Relaxed structures from a DFT study of an O vacancy near the interface of amorphous HfO2 on amorphous InGaZn4O7

They can include metastable forms and reference structures, such as a clean host or a free molecule. Learned potentials proposed many of the starting structures, and made any amorphous part.

A reaction's end (Ga11H2Hf40In11O156Zn44), relaxed in r2SCAN:
264
Lattice="11 0 0 0 11 0 0 0 26.5684" pbc="T T T"
H 3.666 0.774 0.094
O 3.007 6.755 0.583
O 10.881 7.092 0.565
In 1.392 2.66 0.89
O 6.463 8.949 0.924
O 9.649 9.487 0.913
Zn 10.991 10.902 0.986
O 4.979 0.167 1.147
Zn 7.294 7.141 1.13
O 1.849 10.03 1.104
O 6.119 5.602 1.342
Zn 5.811 1.925 1.418
O 1.453 4.661 1.371
In 7.917 10.467 1.628
Zn 2.636 8.403 1.657
O 10.767 1.665 1.957
Zn 4.352 6.04 1.953
Zn 3.262 0.097 2.149
O 7.681 1.456 2.243
Zn 10.092 7.927 2.203
O 2.542 1.874 2.464
O 8.827 4.167 2.649
O 5.337 3.277 2.654
Zn 6.851 4.416 2.724
Zn 5.474 9.091 2.748
Ga 9.176 2.391 2.751
O 8.329 7.321 2.782
O 4.109 7.837 2.797
Zn 1.384 5.25 3.177
O 3.387 5.459 3.575
O 0.038 6.579 3.606
O 6.977 9.999 3.562
Zn 0.88 1.888 3.713
In 3.646 3.259 3.775
O 10.221 9.224 3.894
O 4.02 10.524 3.879
In 8.97 5.758 4.125
O 1.594 3.608 4.344
Zn 5.767 0.359 4.396
O 9.886 1.9 4.469
O 2.143 8.397 4.462
O 7.043 4.912 4.634
Zn 8.203 8.806 4.575
Ga 3.511 6.997 4.69
Zn 10.129 10.98 4.726
Ga 0.357 8.005 4.759
O 1.285 0.337 5.047
O 4.94 2.083 5.053
Ga 2.745 10.05 5.119
Zn 6.315 3.385 5.486
O 5.056 7.445 5.582
O 8.246 7.233 5.678
O 10.021 4.998 5.838
Zn 1.007 4.727 5.886
Zn 9.535 3.1 6.091
Zn 6.487 6.176 6.11
O 8.852 10.361 6.068
O 2.4 6.132 6.209
O 5.988 10.865 6.352
Ga 1.176 1.367 6.628
O 0.096 7.949 6.567
O 7.746 2.427 6.709
Zn 5.355 8.992 6.716
Zn 4.663 1.322 6.806
O 3.29 9.505 6.829
Ga 7.674 0.513 6.919
O 0.455 3.025 6.885
O 5.331 4.537 6.884
In 9.451 6.586 7.329
O 2.832 1.131 7.404
Zn 10.198 9.581 7.366
Zn 3.674 5.277 7.5
Zn 1.965 7.675 7.564
O 0.05 0.34 7.675
O 7.637 5.523 7.956
O 6.343 8.332 8.306
In 6.602 3.644 8.404
O 5.218 2.029 8.531
Ga 2.677 10.471 8.453
O 7.697 0.269 8.733
Zn 0.63 3.886 8.694
O 10.71 5.592 8.722
O 9.41 8.404 8.747
O 3.456 6.904 8.829
O 1.445 9.126 8.815
O 2.596 4.151 8.883
Zn 3.305 2.364 9.232
Ga 0.241 0.931 9.427
Zn 4.64 8.351 9.395
Zn 5.765 0.536 9.615
In 6.744 6.444 9.594
O 4.204 10.248 9.581
O 2.043 0.779 9.835
O 10.683 2.605 9.818
In 7.711 9.341 9.783
O 5.34 4.897 10.049
In 10.95 8.945 10.306
Zn 8.294 1.351 10.42
O 7.379 3.111 10.418
In 3.287 5.514 10.447
O 10.112 10.891 10.39
Ga 10.307 5.911 10.463
O 6.06 8.006 10.822
O 8.449 6.117 10.877
O 4.065 2.095 11.069
O 0.564 7.114 11.076
O 6.925 10.987 11.099
Zn 5.58 3.348 11.35
O 8.954 8.876 11.505
In 3.353 10.984 11.524
Zn 8.44 4.253 11.618
O 10.436 4.548 11.73
Zn 10.795 2.618 11.775
O 1.61 9.8 11.944
O 2.296 4.595 12.098
O 3.733 6.877 12.13
Zn 2.085 7.953 12.162
O 9.111 1.592 12.311
Zn 9.431 10.623 12.259
Zn 2.747 2.671 12.415
Zn 8.323 7.376 12.518
Ga 5.199 7.951 12.517
O 4.734 9.734 12.603
Zn 6.415 10.769 12.946
O 1.03 1.819 13.013
Zn 0.609 5.437 13.055
O 5.164 3.991 13.18
O 6.562 7.051 13.411
O 3.739 0.931 13.495
O 8.205 4.095 13.563
Zn 3.519 5.129 13.602
Zn 1.073 10.86 13.687
O 6.571 1.597 13.814
O 1.409 7.123 13.781
Ga 8.297 2.258 13.87
Zn 6.5 5.1 13.928
O 9.566 6.663 13.858
O 10.232 9.975 13.912
Zn 10.76 8.115 14.314
O 7.178 9.604 14.331
O 2.977 3.21 14.422
O 10.973 4.263 14.643
Zn 4.107 10.259 14.608
Hf 4.832 2.226 14.679
O 4.54 8.232 14.788
O 2.2 9.743 14.905
Hf 1.164 2.684 15.011
O 9.339 1.523 15.206
Hf 9.284 5.23 15.271
O 3.141 5.76 15.441
Hf 2.607 7.717 15.402
Hf 8.781 10.304 15.411
Hf 6.54 7.846 15.52
O 7.265 5.88 15.582
O 0.985 0.863 15.673
O 4.809 0.698 16.059
O 5.137 3.763 16.06
O 8.507 8.318 16.11
O 8.213 3.746 16.236
O 0.666 7.957 16.154
O 7.592 0.445 16.609
O 10.257 9.984 16.718
O 1.897 3.278 16.852
Hf 1.321 10.242 16.87
O 5.418 6.561 17.025
Hf 3.428 4.621 17.1
O 9.788 5.977 17.059
O 5.928 9.095 17.055
Hf 8.792 2.068 17.229
O 2.919 8.752 17.194
Hf 6.627 4.708 17.342
Hf 10.143 7.955 17.475
Hf 5.88 0.062 17.684
O 10.319 3.471 18.054
O 1.98 0.619 18.15
Hf 4.5 7.939 18.167
O 2.989 6.208 18.322
O 10.193 1.019 18.364
O 7.31 2.864 18.357
O 4.928 4.28 18.506
Hf 0.975 2.245 18.551
O 7.716 5.84 18.746
O 0.419 9.273 18.695
O 8.78 8.636 18.902
O 4.724 9.895 18.998
O 7.504 0.263 19.084
Hf 9.635 5.072 19.13
O 0.203 6.621 19.15
O 5.141 1.506 19.257
O 2.359 3.769 19.264
Hf 9.376 10.574 19.587
O 5.593 7.347 19.823
Hf 1.839 5.674 20.013
Hf 4.243 3.249 20.09
Hf 7.668 7.542 20.16
Hf 7.261 2 20.342
O 8.7 3.612 20.421
Hf 1.16 8.912 20.457
Hf 4.443 0 20.612
O 0.743 1.949 20.586
O 10.985 4.602 20.72
O 2.712 7.553 20.651
O 2.482 10.38 20.794
O 9.021 1.111 20.893
O 9.007 6.338 20.898
O 5.96 3.483 21.107
O 10.896 10.383 21.088
O 3.59 5.009 21.223
O 3.459 1.714 21.296
O 8.416 9.48 21.267
O 6.221 0.542 21.526
Hf 10.102 2.709 21.544
Hf 4.71 7.344 21.675
O 4.879 9.389 21.815
O 10.98 7.94 21.983
Hf 1.726 0.818 22.064
O 6.802 7.825 22.064
O 1.389 5.842 22.305
Hf 10.198 5.843 22.432
Hf 6.822 9.889 22.517
O 7.834 2.534 22.726
O 5.647 5.922 22.845
Hf 9.999 9.919 22.92
O 1.805 2.992 23.004
Hf 6.586 4.116 22.962
O 10.903 1.14 23.06
Hf 2.874 4.603 23.09
O 1.427 9.711 23.142
O 10.323 3.906 23.206
O 3.524 7.565 23.343
O 8.264 5.498 23.419
Hf 1.484 7.633 23.4
O 8.305 10.939 23.515
O 4.624 3.56 23.602
O 8.876 8.314 23.77
O 2.697 0.701 24.028
Hf 7.12 7.118 24.119
O 10.865 6.646 24.398
O 6.256 8.996 24.387
O 5.594 0.807 24.6
Hf 7.75 1.531 24.627
Hf 0.429 2.511 24.599
O 2.547 5.745 24.752
Hf 4.047 2.142 24.859
Zn 9.098 4.233 24.945
O 10.697 9.802 24.9
O 7.127 3.662 24.983
O 9.476 2.188 25.207
Hf 1.818 10.254 25.212
O 1.717 8.15 25.342
O 5.548 6.434 25.394
Hf 3.825 7.416 25.381
O 2.285 3.024 25.564
Hf 9.867 8.11 25.645
O 3.828 9.454 25.695
O 10.938 4.221 25.765
O 8.166 7.074 25.932
O 0.825 0.932 26.041
Hf 5.742 10.226 25.982
Zn 5.871 4.589 26.25
O 7.495 0.265 26.25
Hf 1.121 5.789 26.302
H 2.986 0.99 26.369
O 4.973 2.872 26.444

A reaction's end (Ga11H2Hf40In11O156Zn44), relaxed in r2SCAN:
264
Lattice="11 0 0 0 11 0 0 0 26.5684" pbc="T T T"
H 3.086 1.495 0.225
O 2.963 6.534 0.577
O 10.968 7.12 0.567
In 1.691 2.523 0.801
O 6.74 9.011 0.907
O 9.741 9.525 0.951
O 1.902 10.137 1.01
Zn 0.059 10.946 0.993
Zn 7.333 7.168 1.139
Zn 2.829 8.471 1.254
O 5.137 0.089 1.352
O 1.405 4.479 1.369
O 6.173 5.613 1.369
Zn 5.885 1.902 1.465
In 7.992 10.547 1.581
Zn 4.378 6.058 1.895
Zn 3.304 0.193 2.026
O 10.885 1.675 1.977
O 7.795 1.51 2.239
Zn 10.177 7.948 2.201
Zn 5.48 9.289 2.46
O 2.603 1.895 2.662
Ga 9.303 2.424 2.707
O 5.398 3.272 2.712
O 8.886 4.188 2.674
Zn 6.909 4.417 2.731
O 4.179 7.913 2.705
O 8.413 7.321 2.803
Zn 1.444 5.215 3.138
O 3.431 5.528 3.583
O 0.108 6.548 3.637
O 7.017 10.032 3.552
Zn 0.932 1.947 3.733
In 3.698 3.298 3.825
O 10.285 9.208 3.923
O 3.993 10.56 3.867
In 9.014 5.764 4.133
Zn 5.747 0.296 4.391
O 1.655 3.661 4.43
Ga 3.687 7.209 4.426
O 9.939 1.912 4.467
Zn 8.184 8.752 4.452
O 2.2 8.402 4.58
O 7.079 4.902 4.656
Zn 10.152 10.979 4.702
Ga 0.415 7.975 4.784
O 1.279 0.347 5.091
O 4.961 2.075 5.091
Ga 2.76 10.108 5.119
Zn 6.323 3.378 5.476
O 5.054 7.462 5.608
O 8.227 7.252 5.675
Zn 0.965 4.726 5.939
O 9.982 4.988 5.863
Zn 9.52 3.086 6.076
Zn 6.484 6.179 6.089
O 8.891 10.434 6.079
O 2.244 6.062 6.436
O 6.021 10.87 6.357
O 0.036 7.949 6.571
Ga 1.163 1.368 6.658
O 7.744 2.442 6.724
Zn 5.358 9.013 6.743
Zn 4.648 1.266 6.811
O 3.39 9.681 6.825
Ga 7.684 0.529 6.934
O 0.398 2.997 6.916
O 5.326 4.548 6.881
In 9.421 6.596 7.327
Zn 10.163 9.585 7.352
O 2.819 1.218 7.451
Zn 3.664 5.281 7.492
O 0.108 0.287 7.719
Zn 1.849 7.53 7.674
O 7.612 5.536 7.977
O 6.334 8.345 8.333
In 6.573 3.663 8.413
Ga 2.675 10.468 8.447
O 5.24 2.022 8.513
O 7.707 0.271 8.744
Zn 0.637 3.895 8.707
O 10.694 5.597 8.711
O 9.396 8.409 8.749
O 1.488 9.072 8.812
O 2.594 4.137 8.925
O 3.503 6.89 8.888
Zn 3.309 2.353 9.225
Ga 0.248 0.926 9.452
Zn 4.631 8.362 9.453
Zn 5.752 0.559 9.647
In 6.728 6.459 9.617
O 4.207 10.257 9.585
O 10.687 2.6 9.815
In 7.704 9.346 9.802
O 2.042 0.743 9.853
O 5.363 4.875 10.044
In 10.962 8.953 10.305
Zn 8.293 1.344 10.43
O 7.383 3.105 10.398
O 10.109 10.883 10.396
In 3.312 5.492 10.471
Ga 10.292 5.915 10.455
O 8.441 6.112 10.869
O 6.063 8.003 10.856
O 4.093 2.076 11.042
O 0.559 7.111 11.038
O 6.92 10.984 11.102
Zn 5.596 3.332 11.37
O 8.954 8.864 11.497
In 3.337 10.964 11.532
Zn 8.431 4.253 11.621
O 10.431 4.544 11.705
Zn 10.78 2.616 11.779
O 1.592 9.766 11.91
O 2.3 4.574 12.089
O 3.734 6.874 12.111
Zn 2.078 7.927 12.154
O 9.097 1.583 12.307
Zn 9.425 10.612 12.269
Zn 2.758 2.644 12.395
Zn 8.326 7.376 12.534
Ga 5.184 7.939 12.589
O 4.735 9.732 12.581
O 1.033 1.789 12.962
Zn 6.403 10.767 12.959
Zn 0.58 5.414 13.063
O 5.154 3.991 13.171
O 6.582 7.017 13.407
O 3.73 0.92 13.467
O 8.187 4.077 13.543
Zn 3.489 5.088 13.635
Zn 1.058 10.838 13.685
O 6.551 1.6 13.798
O 1.407 7.082 13.754
Ga 8.285 2.247 13.884
O 9.573 6.628 13.851
O 10.229 9.941 13.894
Zn 6.492 5.08 13.951
Zn 10.758 8.082 14.331
O 7.2 9.581 14.3
O 2.963 3.183 14.381
O 10.941 4.221 14.608
Zn 4.101 10.247 14.6
Hf 4.815 2.221 14.69
O 4.558 8.187 14.702
O 2.205 9.699 14.854
Hf 1.151 2.656 14.983
O 9.335 1.494 15.197
Hf 9.276 5.207 15.292
Hf 2.613 7.682 15.378
Hf 8.787 10.283 15.415
O 3.119 5.727 15.463
Hf 6.555 7.828 15.528
O 0.995 0.823 15.614
O 7.269 5.861 15.592
O 4.787 0.665 16.029
O 5.105 3.742 16.065
O 0.682 7.889 16.132
O 8.508 8.297 16.109
O 8.184 3.711 16.206
O 7.567 0.422 16.581
O 10.293 9.931 16.671
O 1.869 3.266 16.794
Hf 1.351 10.211 16.85
O 5.409 6.548 17.009
O 5.918 9.082 17.026
O 9.805 5.956 17.062
O 2.951 8.73 17.136
Hf 8.747 2.049 17.241
Hf 3.391 4.62 17.169
Hf 6.611 4.69 17.365
Hf 10.177 7.934 17.49
Hf 5.857 0.056 17.682
O 10.277 3.451 18.037
O 1.993 0.613 18.086
Hf 4.502 7.908 18.169
O 10.177 0.97 18.286
O 7.286 2.882 18.363
O 3.001 6.225 18.381
Hf 0.944 2.221 18.479
O 4.913 4.27 18.519
O 0.498 9.231 18.634
O 7.718 5.836 18.738
O 8.809 8.635 18.907
O 4.716 9.868 18.972
O 7.495 0.3 19.052
Hf 9.629 5.069 19.142
O 5.099 1.478 19.217
O 2.34 3.775 19.171
O 0.206 6.637 19.182
Hf 9.344 10.596 19.583
O 5.604 7.355 19.826
Hf 4.185 3.216 20.104
Hf 1.825 5.613 20.111
Hf 7.673 7.562 20.187
Hf 7.247 2.018 20.377
O 8.715 3.616 20.408
Hf 1.133 8.842 20.439
O 0.684 1.889 20.459
Hf 4.404 10.98 20.582
O -0.001 4.599 20.709
O 2.452 10.319 20.741
O 2.692 7.496 20.755
O 9.023 1.132 20.871
O 9.01 6.346 20.912
O 10.869 10.333 21.034
O 5.904 3.467 21.091
O 3.393 1.672 21.241
O 3.459 4.821 21.304
O 8.377 9.482 21.257
O 6.195 0.523 21.475
Hf 10.145 2.735 21.522
Hf 4.699 7.346 21.689
O 4.85 9.392 21.803
Hf 1.636 0.786 21.979
O 0.001 7.913 22.014
O 6.792 7.843 22.089
O 1.361 5.805 22.378
Hf 10.176 5.895 22.484
Hf 6.769 9.906 22.537
O 7.722 2.517 22.673
O 1.477 2.934 22.722
O 5.644 5.889 22.758
Hf 9.984 9.902 22.892
O 10.797 1.076 23.006
Hf 6.423 4.057 22.998
O 1.366 9.738 23.099
O 10.216 3.938 23.19
Hf 2.707 4.37 23.23
O 8.25 5.52 23.444
Hf 1.576 7.635 23.43
O 3.622 7.607 23.393
O 8.289 10.903 23.505
O 4.531 3.424 23.654
O 8.893 8.29 23.779
O 2.536 0.83 23.915
Hf 7.14 7.104 24.111
O 6.194 8.985 24.399
O 5.641 0.783 24.472
Hf 0.33 2.523 24.521
O 10.94 6.757 24.474
Hf 7.706 1.511 24.58
O 2.433 5.822 24.712
Zn 9.021 4.234 24.929
O 10.672 9.832 24.908
Hf 4.016 1.942 25.047
O 7.108 3.619 24.965
Hf 1.699 10.403 25.111
O 9.424 2.187 25.17
O 2.256 3.265 25.157
O 5.639 6.236 25.326
O 2.013 8.394 25.302
Hf 3.918 7.214 25.402
O 10.845 4.239 25.716
Hf 9.869 8.124 25.672
H 3.758 10.95 25.703
O 8.2 7.053 25.941
O 0.74 1.054 25.985
Hf 5.669 10.224 25.979
O 7.412 0.325 26.256
Zn 5.949 4.52 26.295
Hf 1.086 5.679 26.316
O 5.058 2.824 26.499
O 4.351 8.759 26.523

A reaction's end (Ga11H2Hf40In11O156Zn44), relaxed in r2SCAN:
264
Lattice="11 0 0 0 11 0 0 0 26.5684" pbc="T T T"
H 3.67 0.758 0.088
O 3.012 6.741 0.578
O 10.887 7.079 0.56
In 1.396 2.648 0.885
O 6.47 8.935 0.917
O 9.654 9.473 0.907
Zn 10.996 10.888 0.98
O 4.985 0.149 1.146
Zn 7.299 7.126 1.125
O 1.854 10.017 1.099
O 6.124 5.588 1.337
Zn 5.815 1.909 1.414
O 1.458 4.648 1.367
In 7.923 10.454 1.623
Zn 2.64 8.389 1.654
Zn 4.358 6.028 1.949
O 10.771 1.651 1.952
Zn 3.266 0.084 2.145
O 7.686 1.442 2.24
Zn 10.097 7.914 2.198
O 2.546 1.861 2.459
O 5.34 3.263 2.647
O 8.831 4.154 2.644
Ga 9.181 2.378 2.746
Zn 6.855 4.402 2.719
Zn 5.477 9.084 2.738
O 8.333 7.308 2.776
O 4.114 7.825 2.792
Zn 1.39 5.238 3.172
O 3.392 5.447 3.571
O 0.043 6.567 3.601
O 6.981 9.986 3.556
Zn 0.884 1.876 3.708
In 3.651 3.247 3.769
O 10.225 9.212 3.889
O 4.023 10.513 3.875
In 8.974 5.745 4.119
O 1.599 3.596 4.34
Zn 5.772 0.346 4.392
O 9.891 1.888 4.464
O 2.147 8.385 4.456
O 7.046 4.899 4.628
Zn 8.206 8.794 4.57
Ga 3.516 6.985 4.685
Zn 10.133 10.968 4.721
Ga 0.361 7.993 4.754
O 1.288 0.325 5.042
O 4.945 2.072 5.048
Ga 2.748 10.039 5.115
Zn 6.319 3.373 5.482
O 5.06 7.432 5.579
O 8.249 7.221 5.673
O 10.025 4.986 5.833
Zn 1.012 4.715 5.881
Zn 9.539 3.088 6.086
Zn 6.492 6.164 6.104
O 8.856 10.349 6.062
O 2.404 6.12 6.204
O 5.992 10.853 6.348
Ga 1.18 1.355 6.624
O 0.099 7.938 6.561
O 7.75 2.416 6.704
Zn 5.359 8.98 6.712
Zn 4.666 1.311 6.8
O 3.292 9.492 6.824
Ga 7.678 0.501 6.915
O 0.46 3.013 6.88
O 5.336 4.526 6.88
In 9.456 6.574 7.324
O 2.836 1.119 7.399
Zn 10.201 9.569 7.361
Zn 3.678 5.266 7.495
Zn 1.971 7.665 7.558
O 0.053 0.328 7.671
O 7.641 5.511 7.952
O 6.347 8.321 8.302
In 6.606 3.632 8.4
Ga 2.681 10.459 8.448
O 5.222 2.018 8.526
O 7.702 0.258 8.728
Zn 0.635 3.874 8.69
O 10.714 5.58 8.718
O 9.414 8.392 8.742
O 3.461 6.892 8.825
O 1.449 9.114 8.811
O 2.601 4.139 8.879
Zn 3.31 2.352 9.226
Ga 0.245 0.919 9.422
Zn 4.644 8.339 9.391
Zn 5.769 0.524 9.61
In 6.748 6.432 9.589
O 4.209 10.236 9.577
O 2.047 0.767 9.831
O 10.688 2.593 9.814
In 7.715 9.33 9.778
O 5.345 4.886 10.044
In 10.953 8.933 10.301
Zn 8.298 1.339 10.416
O 7.383 3.099 10.413
In 3.292 5.502 10.443
O 10.117 10.879 10.386
Ga 10.311 5.899 10.459
O 6.064 7.994 10.818
O 8.453 6.105 10.873
O 4.07 2.083 11.064
O 0.567 7.102 11.072
O 6.929 10.975 11.094
Zn 5.584 3.336 11.345
O 8.957 8.864 11.501
In 3.358 10.972 11.52
Zn 8.444 4.24 11.614
O 10.441 4.536 11.725
Zn 10.8 2.606 11.771
O 1.615 9.788 11.939
O 2.3 4.583 12.094
O 3.737 6.865 12.126
Zn 2.089 7.941 12.157
O 9.115 1.58 12.306
Zn 9.436 10.611 12.254
Zn 2.752 2.658 12.411
Zn 8.328 7.364 12.513
Ga 5.203 7.939 12.513
O 4.739 9.722 12.599
Zn 6.42 10.757 12.941
O 1.035 1.807 13.01
Zn 0.614 5.425 13.05
O 5.169 3.979 13.176
O 6.566 7.038 13.406
O 3.743 0.919 13.49
O 8.21 4.083 13.559
Zn 3.524 5.117 13.597
Zn 1.078 10.848 13.682
O 6.575 1.585 13.81
O 1.414 7.111 13.776
Ga 8.302 2.246 13.865
Zn 6.504 5.087 13.924
O 9.57 6.651 13.854
O 10.237 9.963 13.908
Zn 10.765 8.102 14.309
O 7.183 9.591 14.327
O 2.981 3.198 14.418
O 10.979 4.251 14.639
Zn 4.112 10.247 14.604
Hf 4.837 2.213 14.675
O 4.545 8.22 14.784
O 2.205 9.732 14.901
Hf 1.169 2.672 15.007
O 9.343 1.51 15.201
Hf 9.289 5.218 15.266
O 3.146 5.748 15.436
Hf 2.611 7.705 15.397
Hf 8.786 10.292 15.406
Hf 6.545 7.833 15.515
O 7.269 5.867 15.578
O 0.989 0.851 15.67
O 4.814 0.686 16.055
O 5.142 3.751 16.055
O 0.671 7.945 16.15
O 8.512 8.305 16.105
O 8.219 3.733 16.232
O 7.597 0.432 16.605
O 10.261 9.971 16.714
O 1.903 3.265 16.848
Hf 1.326 10.23 16.866
O 5.423 6.548 17.02
O 5.933 9.082 17.05
Hf 3.434 4.609 17.095
O 9.793 5.964 17.055
Hf 8.798 2.055 17.224
O 2.923 8.739 17.189
Hf 6.633 4.695 17.337
Hf 10.148 7.942 17.47
Hf 5.885 0.049 17.68
O 10.324 3.458 18.049
O 1.986 0.606 18.146
Hf 4.505 7.926 18.163
O 2.994 6.194 18.318
O 10.197 1.006 18.36
O 7.315 2.85 18.351
Hf 0.981 2.232 18.548
O 4.934 4.266 18.501
O 7.721 5.827 18.741
O 0.424 9.26 18.69
O 8.786 8.622 18.898
O 4.729 9.881 18.993
O 7.509 0.248 19.08
Hf 9.64 5.058 19.126
O 0.209 6.607 19.146
O 5.146 1.493 19.252
O 2.364 3.756 19.261
Hf 9.382 10.56 19.583
O 5.599 7.334 19.818
Hf 1.844 5.66 20.009
Hf 4.248 3.236 20.086
Hf 7.673 7.529 20.156
Hf 7.266 1.986 20.336
O 8.705 3.598 20.415
Hf 1.165 8.898 20.453
O 0.747 1.936 20.582
O 2.717 7.54 20.647
Hf 4.448 10.986 20.607
O 10.989 4.589 20.716
O 2.487 10.366 20.789
O 9.025 1.097 20.888
O 9.012 6.324 20.894
O 5.966 3.468 21.102
O 10.902 10.369 21.084
O 3.597 4.996 21.218
O 3.465 1.7 21.291
O 8.422 9.466 21.263
O 6.226 0.529 21.521
Hf 10.105 2.696 21.541
Hf 4.716 7.33 21.67
O 4.884 9.375 21.811
O 10.986 7.926 21.978
Hf 1.731 0.804 22.059
O 6.807 7.811 22.059
O 1.395 5.827 22.3
Hf 10.204 5.829 22.427
Hf 6.827 9.876 22.513
O 7.843 2.521 22.721
O 5.653 5.908 22.84
Hf 10.004 9.906 22.915
O 1.812 2.978 23.001
Hf 6.593 4.102 22.957
O 10.909 1.126 23.055
Hf 2.881 4.59 23.086
O 1.434 9.696 23.137
O 10.329 3.893 23.202
O 3.53 7.55 23.339
O 8.271 5.484 23.414
Hf 1.49 7.619 23.395
O 8.31 10.925 23.512
O 4.63 3.546 23.597
O 8.882 8.3 23.765
O 2.702 0.686 24.023
Hf 7.125 7.103 24.114
O 10.871 6.632 24.394
O 6.262 8.982 24.383
O 5.6 0.792 24.593
Hf 7.756 1.518 24.623
Hf 0.435 2.497 24.594
O 2.554 5.731 24.748
Hf 4.053 2.128 24.853
Zn 9.105 4.219 24.939
O 10.703 9.788 24.895
O 7.133 3.648 24.978
O 9.482 2.175 25.203
Hf 1.824 10.24 25.207
O 1.723 8.135 25.337
O 5.553 6.419 25.389
Hf 3.831 7.402 25.377
O 2.292 3.009 25.56
Hf 9.873 8.096 25.64
O 3.833 9.441 25.69
O 10.945 4.207 25.761
O 8.172 7.059 25.927
O 0.831 0.918 26.035
Hf 5.747 10.213 25.977
O 7.499 0.254 26.247
Zn 5.876 4.573 26.246
Hf 1.127 5.776 26.298
H 2.992 0.977 26.366
O 4.98 2.855 26.439
